Relaxed structures from a DFT study of interstitial N at the coincidence interface of Si-terminated CoSi2(111) with N-terminated wurtzite AlN(000-1)

They can include metastable forms and reference structures, such as a clean host or a free molecule. Learned potentials proposed many of the starting structures, and made any amorphous part.

A slab (Al52Co36N53Si72, net moment 8 μB), relaxed in r2SCAN with the first 53 atoms held:
213
Lattice="11.2757 0 0 -5.6379 9.765 0 0 0 33.66" pbc="T T F"
N 0.176 6.709 13.651
N 9.715 0.719 13.846
N 4.488 2.232 13.799
N 7.559 2.936 13.782
N -0.649 3.712 13.794
N 2.351 4.533 13.793
N 5.415 5.24 13.789
N -2.798 5.924 13.778
N 3.19 7.514 13.79
N 6.253 8.213 13.85
N -2.012 8.928 13.806
N 0.988 9.7 13.783
N 1.488 1.466 13.862
Al 6.229 1.706 14.346
Al 3.259 0.918 14.441
Al 9.303 2.517 14.44
Al 4.09 4 14.354
Al 7.144 4.7 14.353
Al -1.04 5.482 14.376
Al 1.856 6.281 14.371
Al 4.889 6.96 14.434
Al -0.272 8.388 14.364
Al 1.117 3.248 14.46
Al -3.301 7.631 14.463
Al 2.716 9.279 14.459
Al 0.179 0.21 14.569
Si 2.111 7.807 16.637
Si -1.71 7.852 16.642
Si 2.057 1.276 16.737
Si 9.616 1.294 16.721
Si 0.177 4.501 16.654
Si 5.817 7.832 16.716
Si 5.848 1.311 16.752
Si 3.943 4.515 16.758
Si 7.682 4.557 16.756
Co 0.189 6.721 16.759
Co 0.189 0.208 17.189
Co 3.943 0.233 17.203
Co 7.775 0.165 17.151
Co -1.701 3.445 17.211
Co 1.996 3.418 17.222
Co 3.966 6.725 17.178
Co -3.564 6.808 17.154
Co 5.824 3.458 17.36
Si -1.681 5.663 17.95
Si 2.048 5.628 17.963
Si 0.211 8.884 17.974
Si 7.712 2.344 18.084
Si 0.158 2.354 18.128
Si 3.924 2.384 18.12
Si 5.842 5.656 18.052
Si -3.567 8.929 18.094
Si 3.972 8.88 18.094
N 3.216 0.968 6.537
N 9.28 2.467 6.5
N -1.122 5.465 6.549
N 4.951 6.968 6.5
N -0.26 8.471 6.539
N 0.176 0.207 6.617
N 6.244 1.714 6.627
N 1.04 3.209 6.616
N 4.081 3.968 6.551
N 7.111 4.719 6.625
N 1.91 6.225 6.622
N -3.29 7.731 6.614
N 2.782 9.23 6.613
Al 9.705 0.783 6.947
Al 4.462 2.233 6.928
Al -0.749 3.72 6.898
Al 5.327 5.244 6.912
Al 0.122 6.738 6.909
Al 3.281 7.458 6.939
Al 6.202 8.173 6.949
Al -1.949 9.019 6.909
Al 1.001 9.681 6.95
Al 1.532 1.44 6.964
Al 7.609 2.947 6.953
Al 2.391 4.451 6.957
Al -2.806 5.96 6.951
N 9.731 0.691 8.893
N 1.466 1.464 8.904
N 4.524 2.202 8.908
N 7.544 2.968 8.904
N -0.668 3.696 8.882
N 2.34 4.465 8.897
N 5.394 5.22 8.902
N -2.875 5.972 8.892
N 0.197 6.716 8.889
N 3.206 7.483 8.887
N 6.259 8.24 8.896
N -2.011 8.961 8.888
N 1.063 9.745 8.892
Al -1.113 5.453 9.343
Al -0.262 8.475 9.348
Al 0.181 0.21 9.448
Al 3.212 0.951 9.394
Al 6.247 1.719 9.432
Al 9.299 2.458 9.382
Al 1.045 3.213 9.432
Al 4.093 3.964 9.385
Al 7.111 4.718 9.427
Al 1.918 6.223 9.403
Al 4.954 6.976 9.384
Al -3.296 7.723 9.428
Al 2.784 9.229 9.428
N 3.204 0.952 11.349
N 9.299 2.456 11.333
N 4.084 3.975 11.339
N -1.12 5.448 11.282
N 1.931 6.23 11.313
N 4.948 6.987 11.337
N -0.27 8.48 11.29
N 2.777 9.241 11.349
N 0.181 0.21 11.376
N 6.243 1.71 11.357
N 1.065 3.21 11.358
N 7.126 4.71 11.351
N -3.302 7.707 11.354
Al 0.175 6.718 11.764
Al 9.723 0.714 11.907
Al 1.482 1.459 11.916
Al 4.498 2.216 11.862
Al 7.564 2.951 11.86
Al -0.674 3.714 11.855
Al 2.351 4.488 11.864
Al 5.39 5.232 11.856
Al -2.832 5.955 11.854
Al 3.211 7.489 11.862
Al 6.249 8.222 11.91
Al -1.998 8.958 11.861
Al 1.026 9.71 11.857
Si 7.719 0.205 19.547
Si -3.569 6.729 19.539
Si 0.189 6.721 19.496
Si 3.951 6.72 19.549
Si 0.183 0.209 19.579
Si 3.95 0.217 19.565
Si -1.7 3.455 19.564
Si 2.051 3.457 19.581
Si 5.833 3.459 19.633
Co -1.668 5.648 20.229
Co 2.044 5.65 20.244
Co 0.196 8.868 20.242
Co 7.72 2.36 20.341
Co 5.835 5.647 20.321
Co -3.565 8.892 20.329
Co 3.946 8.889 20.341
Co 0.175 2.373 20.369
Co 3.939 2.373 20.363
Si 2.064 1.289 21.105
Si 5.834 1.273 21.102
Si 0.183 4.556 21.098
Si 3.935 4.567 21.069
Si 7.728 4.553 21.085
Si -1.682 7.802 21.077
Si 2.065 7.801 21.099
Si 5.832 7.806 21.083
Si 9.581 1.286 21.156
Si 7.715 2.373 22.629
Si -1.687 5.639 22.571
Si 2.051 5.638 22.59
Si 5.84 5.626 22.625
Si -3.554 8.887 22.627
Si 0.199 8.891 22.584
Si 3.946 8.894 22.648
Si 0.176 2.367 22.668
Si 3.961 2.377 22.656
Co 2.081 1.288 23.393
Co 5.845 1.286 23.407
Co 0.167 4.547 23.396
Co 7.729 4.542 23.385
Co 3.944 4.557 23.363
Co -1.674 7.806 23.363
Co 2.061 7.809 23.396
Co 5.838 7.799 23.37
Co 9.569 1.286 23.479
Si 0.224 0.185 24.143
Si 2.061 3.468 24.142
Si -3.549 6.726 24.134
Si 3.95 6.726 24.138
Si 3.965 0.2 24.167
Si 7.696 0.192 24.211
Si -1.688 3.459 24.213
Si 5.831 3.47 24.163
Si 0.185 6.714 24.166
Si 3.922 4.569 25.649
Si 7.691 4.593 25.645
Si 9.693 1.246 25.722
Si 2.091 1.278 25.683
Si 5.81 1.326 25.695
Si 0.138 4.529 25.707
Si -1.68 7.805 25.659
Si 2.057 7.824 25.697
Si 5.851 7.798 25.66
Co 0.222 0.19 26.448
Co 2.064 3.484 26.425
Co -3.551 6.722 26.427
Co 3.934 6.713 26.425
Co 3.979 0.213 26.468
Co 7.71 0.21 26.534
Co 5.753 3.503 26.473
Co 0.184 6.7 26.452
Co -1.719 3.426 26.576
N 8.595 1.768 27.051
Si 0.292 2.355 27.101
Si 3.883 2.385 27.076
Si -1.689 5.64 27.113
Si 2.06 5.636 27.093
Si 5.819 5.702 27.069
Si 0.193 8.839 27.077
Si 4.041 8.801 27.095
Si -3.539 8.877 27.113
Si 7.515 2.974 27.535

A slab (Al52Co36N53Si72, net moment 3 μB), relaxed in r2SCAN with the first 53 atoms held:
213
Lattice="11.2757 0 0 -5.6379 9.765 0 0 0 33.66" pbc="T T F"
N 0.176 6.709 13.651
N 9.715 0.719 13.846
N 4.488 2.232 13.799
N 7.559 2.936 13.782
N -0.649 3.712 13.794
N 2.351 4.533 13.793
N 5.415 5.24 13.789
N -2.798 5.924 13.778
N 3.19 7.514 13.79
N 6.253 8.213 13.85
N -2.012 8.928 13.806
N 0.988 9.7 13.783
N 1.488 1.466 13.862
Al 6.229 1.706 14.346
Al 3.259 0.918 14.441
Al 9.303 2.517 14.44
Al 4.09 4 14.354
Al 7.144 4.7 14.353
Al -1.04 5.482 14.376
Al 1.856 6.281 14.371
Al 4.889 6.96 14.434
Al -0.272 8.388 14.364
Al 1.117 3.248 14.46
Al -3.301 7.631 14.463
Al 2.716 9.279 14.459
Al 0.179 0.21 14.569
Si 2.111 7.807 16.637
Si -1.71 7.852 16.642
Si 2.057 1.276 16.737
Si 9.616 1.294 16.721
Si 0.177 4.501 16.654
Si 5.817 7.832 16.716
Si 5.848 1.311 16.752
Si 3.943 4.515 16.758
Si 7.682 4.557 16.756
Co 0.189 6.721 16.759
Co 0.189 0.208 17.189
Co 3.943 0.233 17.203
Co 7.775 0.165 17.151
Co -1.701 3.445 17.211
Co 1.996 3.418 17.222
Co 3.966 6.725 17.178
Co -3.564 6.808 17.154
Co 5.824 3.458 17.36
Si -1.681 5.663 17.95
Si 2.048 5.628 17.963
Si 0.211 8.884 17.974
Si 7.712 2.344 18.084
Si 0.158 2.354 18.128
Si 3.924 2.384 18.12
Si 5.842 5.656 18.052
Si -3.567 8.929 18.094
Si 3.972 8.88 18.094
N 0.339 0.222 3.896
N 0.234 0.207 5.006
N 0.163 0.171 6.265
N 9.281 2.491 6.412
N 3.26 0.951 6.53
N 6.256 1.757 6.497
N 1.008 3.169 6.499
N 1.88 6.196 6.49
N 4.958 6.974 6.467
N -3.303 7.728 6.494
N -0.278 8.455 6.528
N 4.049 3.99 6.625
N 7.137 4.719 6.625
N -1.115 5.486 6.623
Al 4.532 2.19 6.903
Al 7.572 2.91 6.914
Al -0.675 3.697 6.884
Al 2.23 4.456 6.885
Al 5.388 5.256 6.939
Al -2.859 6.049 6.942
Al 0.225 6.776 6.92
Al -2.018 8.957 6.86
Al 6.305 0.078 7.01
Al 1.687 1.605 6.995
Al 3.288 7.084 7.019
Al 6.3 8.046 6.981
Al 9.943 1.051 7.09
N 9.754 0.683 8.852
N 1.446 1.431 8.879
N 4.511 2.23 8.906
N 7.566 2.975 8.899
N -0.697 3.71 8.876
N 2.361 4.451 8.881
N 5.385 5.222 8.895
N -2.864 5.958 8.891
N 0.164 6.696 8.901
N 3.213 7.497 8.854
N 6.237 8.251 8.879
N -1.996 8.974 8.905
N 1.081 9.73 8.854
Al -0.273 8.458 9.35
Al 3.22 0.948 9.382
Al 6.251 1.739 9.386
Al 9.281 2.498 9.429
Al 1.043 3.213 9.379
Al 4.079 3.964 9.426
Al 7.122 4.712 9.422
Al -1.13 5.451 9.399
Al 1.898 6.201 9.363
Al 4.959 6.985 9.415
Al -3.281 7.731 9.381
Al 2.776 9.22 9.422
Al 0.214 0.19 9.497
N 3.2 0.958 11.345
N 6.245 1.707 11.333
N 9.302 2.446 11.342
N 1.061 3.208 11.332
N 7.122 4.71 11.348
N -1.122 5.444 11.311
N 1.934 6.232 11.289
N 4.947 6.987 11.34
N -3.307 7.706 11.334
N -0.261 8.481 11.291
N 2.785 9.243 11.328
N 0.178 0.209 11.387
N 4.087 3.979 11.357
Al 0.179 6.719 11.765
Al -1.999 8.959 11.846
Al 9.722 0.71 11.93
Al 1.488 1.469 11.92
Al 4.501 2.213 11.86
Al 7.556 2.95 11.86
Al -0.666 3.711 11.866
Al 2.345 4.488 11.857
Al 5.392 5.23 11.869
Al -2.838 5.96 11.858
Al 3.206 7.485 11.867
Al 6.257 8.216 11.921
Al 1.025 9.714 11.857
Si 7.716 0.202 19.549
Si -3.57 6.734 19.539
Si 0.19 6.722 19.492
Si 3.954 6.72 19.546
Si 0.188 0.207 19.579
Si 3.945 0.217 19.567
Si -1.698 3.458 19.564
Si 2.054 3.458 19.577
Si 5.826 3.465 19.633
Co -1.668 5.65 20.227
Co 2.048 5.651 20.236
Co 0.193 8.866 20.238
Co 7.715 2.363 20.342
Co 5.833 5.652 20.324
Co -3.567 8.893 20.34
Co 3.947 8.885 20.337
Co 0.18 2.375 20.362
Co 3.935 2.376 20.363
Si 2.064 1.292 21.113
Si 5.828 1.271 21.08
Si 9.584 1.286 21.11
Si 0.188 4.559 21.083
Si 3.934 4.568 21.072
Si 7.727 4.56 21.066
Si -1.682 7.802 21.082
Si 2.066 7.8 21.085
Si 5.83 7.806 21.099
Si 7.716 2.376 22.643
Si -1.677 5.64 22.571
Si 2.068 5.639 22.577
Si 5.835 5.638 22.631
Si -3.557 8.889 22.646
Si 0.198 8.881 22.578
Si 3.954 8.886 22.645
Si 0.195 2.381 22.661
Si 3.953 2.378 22.658
Co 2.074 1.294 23.41
Co 5.835 1.279 23.376
Co 9.591 1.29 23.406
Co 0.196 4.562 23.373
Co 3.945 4.56 23.369
Co 7.726 4.556 23.363
Co -1.673 7.799 23.372
Co 2.068 7.799 23.375
Co 5.837 7.805 23.397
Si 5.836 3.466 24.139
Si 0.196 0.206 24.169
Si 3.959 0.199 24.16
Si 7.709 0.198 24.16
Si -1.679 3.472 24.153
Si 2.071 3.476 24.158
Si -3.551 6.719 24.153
Si 0.197 6.721 24.164
Si 3.948 6.722 24.154
Si 2.078 1.293 25.706
Si 5.837 1.288 25.679
Si 9.595 1.292 25.704
Si 0.198 4.554 25.677
Si 3.953 4.552 25.674
Si 7.719 4.552 25.669
Si -1.676 7.802 25.676
Si 2.074 7.802 25.678
Si 5.837 7.804 25.697
Co 3.96 0.207 26.448
Co 7.715 0.208 26.449
Co -1.681 3.466 26.441
Co 2.079 3.467 26.446
Co 5.837 3.465 26.426
Co -3.557 6.717 26.442
Co 3.957 6.718 26.442
Co 0.199 0.208 26.455
Co 0.199 6.719 26.457
Si 0.198 2.386 27.1
Si 3.963 2.382 27.089
Si 7.712 2.383 27.088
Si -1.681 5.633 27.104
Si 2.079 5.635 27.106
Si 5.838 5.629 27.087
Si -3.554 8.883 27.102
Si 0.2 8.886 27.109
Si 3.953 8.884 27.103

A slab (Al52Co36N52Si72, net moment 2 μB), relaxed in r2SCAN with the first 53 atoms held:
212
Lattice="11.2757 0 0 -5.6379 9.765 0 0 0 33.66" pbc="T T F"
N 0.176 6.709 13.651
N 9.715 0.719 13.846
N 4.488 2.232 13.799
N 7.559 2.936 13.782
N -0.649 3.712 13.794
N 2.351 4.533 13.793
N 5.415 5.24 13.789
N -2.798 5.924 13.778
N 3.19 7.514 13.79
N 6.253 8.213 13.85
N -2.012 8.928 13.806
N 0.988 9.7 13.783
N 1.488 1.466 13.862
Al 6.229 1.706 14.346
Al 3.259 0.918 14.441
Al 9.303 2.517 14.44
Al 4.09 4 14.354
Al 7.144 4.7 14.353
Al -1.04 5.482 14.376
Al 1.856 6.281 14.371
Al 4.889 6.96 14.434
Al -0.272 8.388 14.364
Al 1.117 3.248 14.46
Al -3.301 7.631 14.463
Al 2.716 9.279 14.459
Al 0.179 0.21 14.569
Si 2.111 7.807 16.637
Si -1.71 7.852 16.642
Si 2.057 1.276 16.737
Si 9.616 1.294 16.721
Si 0.177 4.501 16.654
Si 5.817 7.832 16.716
Si 5.848 1.311 16.752
Si 3.943 4.515 16.758
Si 7.682 4.557 16.756
Co 0.189 6.721 16.759
Co 0.189 0.208 17.189
Co 3.943 0.233 17.203
Co 7.775 0.165 17.151
Co -1.701 3.445 17.211
Co 1.996 3.418 17.222
Co 3.966 6.725 17.178
Co -3.564 6.808 17.154
Co 5.824 3.458 17.36
Si -1.681 5.663 17.95
Si 2.048 5.628 17.963
Si 0.211 8.884 17.974
Si 7.712 2.344 18.084
Si 0.158 2.354 18.128
Si 3.924 2.384 18.12
Si 5.842 5.656 18.052
Si -3.567 8.929 18.094
Si 3.972 8.88 18.094
N 0.145 0.255 4.948
N 5.536 9.72 6.062
N 9.272 2.509 6.435
N 3.282 0.95 6.526
N 6.275 1.75 6.505
N 1.014 3.19 6.488
N 1.88 6.211 6.491
N 4.95 6.947 6.482
N -3.289 7.717 6.505
N -0.277 8.453 6.536
N 4.045 3.975 6.631
N 7.13 4.723 6.637
N -1.109 5.476 6.634
Al 4.557 2.186 6.903
Al 7.571 2.923 6.927
Al -0.673 3.683 6.895
Al 2.234 4.479 6.881
Al 0.222 6.774 6.923
Al -2.016 8.955 6.859
Al 6.313 0.07 7.015
Al 1.784 1.704 7.02
Al 5.38 5.242 6.955
Al -2.852 6.038 6.951
Al 3.284 7.103 7.021
Al 6.306 8.013 6.957
Al 9.809 0.995 7.054
N 9.742 0.684 8.846
N 1.453 1.437 8.863
N 4.514 2.23 8.909
N 7.563 2.977 8.91
N -0.692 3.711 8.883
N 2.363 4.452 8.882
N 5.385 5.218 8.906
N -2.864 5.955 8.899
N 0.164 6.695 8.906
N 3.211 7.499 8.859
N 6.237 8.251 8.861
N -1.996 8.973 8.906
N 1.081 9.729 8.861
Al 3.228 0.943 9.389
Al 6.253 1.738 9.392
Al 9.284 2.496 9.421
Al 1.041 3.221 9.389
Al 4.079 3.963 9.432
Al 7.122 4.712 9.431
Al -1.129 5.45 9.404
Al 1.899 6.203 9.366
Al 4.959 6.987 9.409
Al -3.284 7.731 9.374
Al -0.274 8.456 9.351
Al 2.775 9.219 9.431
Al 0.208 0.193 9.47
N 3.199 0.958 11.346
N 6.244 1.706 11.337
N 9.302 2.445 11.34
N 1.063 3.207 11.334
N -1.122 5.444 11.314
N 1.934 6.232 11.291
N 4.947 6.989 11.337
N -3.309 7.707 11.331
N -0.262 8.48 11.292
N 2.785 9.243 11.333
N 0.178 0.211 11.37
N 4.086 3.979 11.361
N 7.122 4.71 11.355
Al 0.179 6.719 11.766
Al -2 8.957 11.846
Al 9.724 0.711 11.927
Al 1.486 1.466 11.92
Al 4.501 2.213 11.862
Al 7.557 2.949 11.86
Al -0.668 3.71 11.866
Al 2.345 4.488 11.86
Al 5.392 5.232 11.869
Al -2.838 5.961 11.859
Al 3.207 7.485 11.867
Al 6.257 8.219 11.916
Al 1.024 9.713 11.859
Si 7.716 0.202 19.549
Si -3.57 6.734 19.539
Si 0.19 6.722 19.492
Si 3.954 6.72 19.546
Si 0.188 0.207 19.579
Si 3.945 0.217 19.567
Si -1.698 3.458 19.564
Si 2.054 3.458 19.577
Si 5.826 3.465 19.633
Co -1.668 5.65 20.227
Co 2.048 5.651 20.236
Co 0.193 8.866 20.238
Co 7.715 2.363 20.342
Co 5.833 5.652 20.324
Co -3.567 8.893 20.34
Co 3.947 8.885 20.337
Co 0.18 2.375 20.362
Co 3.935 2.376 20.363
Si 2.064 1.292 21.113
Si 5.828 1.271 21.08
Si 9.584 1.286 21.11
Si 0.188 4.559 21.083
Si 3.934 4.568 21.072
Si 7.727 4.56 21.066
Si -1.682 7.802 21.082
Si 2.066 7.8 21.085
Si 5.83 7.806 21.099
Si 7.716 2.376 22.643
Si -1.677 5.64 22.57
Si 2.068 5.639 22.577
Si 5.835 5.638 22.631
Si -3.557 8.889 22.646
Si 0.198 8.881 22.578
Si 3.954 8.886 22.645
Si 0.195 2.381 22.661
Si 3.953 2.378 22.658
Co 2.074 1.294 23.41
Co 5.835 1.279 23.376
Co 9.591 1.29 23.406
Co 0.196 4.562 23.373
Co 3.945 4.56 23.369
Co 7.726 4.556 23.363
Co -1.673 7.799 23.372
Co 2.068 7.799 23.375
Co 5.837 7.805 23.397
Si 5.836 3.466 24.138
Si 0.196 0.206 24.169
Si 3.959 0.199 24.16
Si 7.709 0.198 24.16
Si -1.679 3.472 24.153
Si 2.071 3.476 24.158
Si -3.551 6.719 24.153
Si 0.197 6.721 24.164
Si 3.948 6.722 24.154
Si 2.078 1.293 25.706
Si 5.837 1.289 25.679
Si 9.595 1.292 25.704
Si 0.198 4.554 25.677
Si 3.953 4.552 25.674
Si 7.719 4.552 25.669
Si -1.676 7.802 25.676
Si 2.074 7.802 25.678
Si 5.837 7.804 25.697
Co 3.96 0.207 26.448
Co 7.715 0.208 26.449
Co -1.681 3.466 26.441
Co 2.079 3.467 26.446
Co 5.837 3.465 26.426
Co -3.557 6.717 26.442
Co 3.957 6.718 26.442
Co 0.199 0.208 26.455
Co 0.199 6.719 26.457
Si 0.198 2.386 27.1
Si 3.963 2.382 27.089
Si 7.712 2.383 27.088
Si -1.681 5.633 27.104
Si 2.079 5.635 27.106
Si 5.838 5.629 27.087
Si -3.554 8.883 27.102
Si 0.2 8.886 27.109
Si 3.953 8.884 27.103

A slab (Al52Co36N53Si72, net moment 5 μB), relaxed in r2SCAN with the first 53 atoms held:
213
Lattice="11.2757 0 0 -5.6379 9.765 0 0 0 33.66" pbc="T T F"
N 0.176 6.709 13.651
N 9.715 0.719 13.846
N 4.488 2.232 13.799
N 7.559 2.936 13.782
N -0.649 3.712 13.794
N 2.351 4.533 13.793
N 5.415 5.24 13.789
N -2.798 5.924 13.778
N 3.19 7.514 13.79
N 6.253 8.213 13.85
N -2.012 8.928 13.806
N 0.988 9.7 13.783
N 1.488 1.466 13.862
Al 6.229 1.706 14.346
Al 3.259 0.918 14.441
Al 9.303 2.517 14.44
Al 4.09 4 14.354
Al 7.144 4.7 14.353
Al -1.04 5.482 14.376
Al 1.856 6.281 14.371
Al 4.889 6.96 14.434
Al -0.272 8.388 14.364
Al 1.117 3.248 14.46
Al -3.301 7.631 14.463
Al 2.716 9.279 14.459
Al 0.179 0.21 14.569
Si 2.111 7.807 16.637
Si -1.71 7.852 16.642
Si 2.057 1.276 16.737
Si 9.616 1.294 16.721
Si 0.177 4.501 16.654
Si 5.817 7.832 16.716
Si 5.848 1.311 16.752
Si 3.943 4.515 16.758
Si 7.682 4.557 16.756
Co 0.189 6.721 16.759
Co 0.189 0.208 17.189
Co 3.943 0.233 17.203
Co 7.775 0.165 17.151
Co -1.701 3.445 17.211
Co 1.996 3.418 17.222
Co 3.966 6.725 17.178
Co -3.564 6.808 17.154
Co 5.824 3.458 17.36
Si -1.681 5.663 17.95
Si 2.048 5.628 17.963
Si 0.211 8.884 17.974
Si 7.712 2.344 18.084
Si 0.158 2.354 18.128
Si 3.924 2.384 18.12
Si 5.842 5.656 18.052
Si -3.567 8.929 18.094
Si 3.972 8.88 18.094
N 2.769 9.213 4.175
N 2.761 9.199 5.269
N 0.208 0.199 6.473
N 6.246 1.744 6.491
N 9.276 2.479 6.487
N 1.889 6.205 6.509
N 4.972 6.968 6.484
N -0.265 8.455 6.5
N 3.253 0.961 6.625
N 1.025 3.186 6.622
N 4.068 3.996 6.601
N 7.128 4.699 6.635
N -1.119 5.486 6.586
N -3.314 7.715 6.623
Al 4.57 2.268 6.937
Al 7.573 2.89 6.923
Al -0.757 3.737 6.912
Al 2.325 4.496 6.928
Al 5.375 5.256 6.931
Al 0.196 6.737 6.891
Al 6.176 8.241 6.919
Al -1.949 8.931 6.942
Al 6.34 0.067 7.007
Al 9.996 0.968 7.015
Al 1.474 1.396 6.951
Al -2.819 5.956 6.975
Al 3.3 7.128 7.002
N 9.715 0.693 8.861
N 1.488 1.464 8.899
N 4.504 2.202 8.909
N 7.553 2.98 8.91
N -0.665 3.695 8.889
N 2.344 4.451 8.894
N 5.386 5.213 8.907
N -2.875 5.973 8.906
N 0.17 6.718 8.906
N 3.217 7.505 8.85
N 6.265 8.224 8.899
N -2.014 8.979 8.892
N 1.074 9.726 8.854
Al 0.193 0.195 9.416
Al 3.208 0.961 9.44
Al 6.256 1.73 9.395
Al 9.284 2.471 9.394
Al 1.055 3.209 9.433
Al 4.078 3.962 9.405
Al 7.112 4.713 9.434
Al -1.114 5.455 9.361
Al 1.9 6.22 9.356
Al 4.969 6.982 9.395
Al -3.303 7.723 9.435
Al -0.262 8.46 9.364
Al 2.785 9.231 9.424
N 6.242 1.706 11.337
N 9.3 2.451 11.336
N 4.085 3.974 11.349
N -1.122 5.444 11.294
N 1.935 6.232 11.289
N 4.944 6.986 11.338
N -0.27 8.485 11.294
N 2.777 9.241 11.337
N 0.178 0.212 11.358
N 3.204 0.951 11.368
N 1.064 3.208 11.36
N 7.123 4.712 11.357
N -3.299 7.709 11.358
Al 0.179 6.715 11.756
Al 9.725 0.712 11.908
Al 1.477 1.459 11.919
Al 4.503 2.216 11.867
Al 7.561 2.95 11.854
Al -0.674 3.711 11.859
Al 2.349 4.492 11.859
Al 5.389 5.232 11.861
Al -2.832 5.954 11.859
Al 3.207 7.486 11.862
Al 6.249 8.224 11.905
Al -1.997 8.956 11.873
Al 1.026 9.714 11.86
Si 7.716 0.202 19.549
Si -3.57 6.734 19.539
Si 0.19 6.722 19.491
Si 3.954 6.72 19.546
Si 0.188 0.207 19.578
Si 3.945 0.217 19.566
Si -1.698 3.458 19.564
Si 2.054 3.458 19.577
Si 5.826 3.465 19.633
Co -1.668 5.651 20.227
Co 2.048 5.651 20.236
Co 0.193 8.866 20.238
Co 7.715 2.363 20.342
Co 5.833 5.652 20.324
Co -3.567 8.893 20.34
Co 3.947 8.885 20.337
Co 0.18 2.375 20.362
Co 3.935 2.376 20.364
Si 2.064 1.292 21.113
Si 5.828 1.271 21.08
Si 9.584 1.286 21.109
Si 0.188 4.559 21.082
Si 3.934 4.569 21.072
Si 7.727 4.56 21.065
Si -1.682 7.802 21.082
Si 2.066 7.8 21.084
Si 5.83 7.806 21.099
Si 7.716 2.376 22.643
Si -1.677 5.64 22.571
Si 2.068 5.639 22.577
Si 5.835 5.638 22.631
Si -3.557 8.889 22.646
Si 0.198 8.881 22.578
Si 3.954 8.886 22.645
Si 0.195 2.381 22.661
Si 3.953 2.378 22.658
Co 2.074 1.294 23.409
Co 5.835 1.279 23.376
Co 9.591 1.29 23.406
Co 0.196 4.562 23.372
Co 3.945 4.56 23.369
Co 7.726 4.556 23.363
Co -1.673 7.799 23.372
Co 2.068 7.799 23.375
Co 5.837 7.805 23.397
Si 5.836 3.466 24.138
Si 0.196 0.206 24.169
Si 3.959 0.199 24.159
Si 7.709 0.198 24.16
Si -1.679 3.472 24.153
Si 2.071 3.475 24.158
Si -3.551 6.719 24.153
Si 0.197 6.721 24.163
Si 3.948 6.722 24.154
Si 2.078 1.293 25.706
Si 5.837 1.288 25.679
Si 9.595 1.292 25.703
Si 0.198 4.554 25.677
Si 3.953 4.552 25.674
Si 7.719 4.552 25.669
Si -1.676 7.802 25.676
Si 2.074 7.802 25.678
Si 5.837 7.804 25.697
Co 3.96 0.207 26.448
Co 7.715 0.208 26.448
Co -1.681 3.466 26.441
Co 2.079 3.467 26.446
Co 5.837 3.465 26.426
Co -3.557 6.717 26.442
Co 3.957 6.718 26.442
Co 0.2 0.208 26.455
Co 0.2 6.719 26.456
Si 0.198 2.386 27.1
Si 3.963 2.382 27.089
Si 7.712 2.383 27.088
Si -1.68 5.633 27.104
Si 2.079 5.635 27.106
Si 5.838 5.629 27.087
Si -3.554 8.883 27.102
Si 0.2 8.886 27.109
Si 3.953 8.884 27.103
